Relaxed surfaces of CoPt (P4/nmm)

Miller indices refer to the conventional cell with roughly a = 2.7 Å, c = 7.4 Å. A slab's termination, or an adsorbate's site, needn't be the most stable one. Unless it was free, the lattice is the bulk crystal's, which may come from another functional.

A (001) slab (4 Co and 4 Pt atoms, net moment 9.2 μB), relaxed in r2SCAN:
8
Lattice="2.7225 0 0 0 2.7225 0 0 0 26.3634" pbc="T T F"
Pt 2.042 2.042 7.136
Co 0.681 0.681 8.885
Co 2.042 2.042 10.341
Pt 0.681 0.681 12.131
Pt 2.042 2.042 14.233
Co 0.681 0.681 16.022
Co 2.042 2.042 17.479
Pt 0.681 0.681 19.228
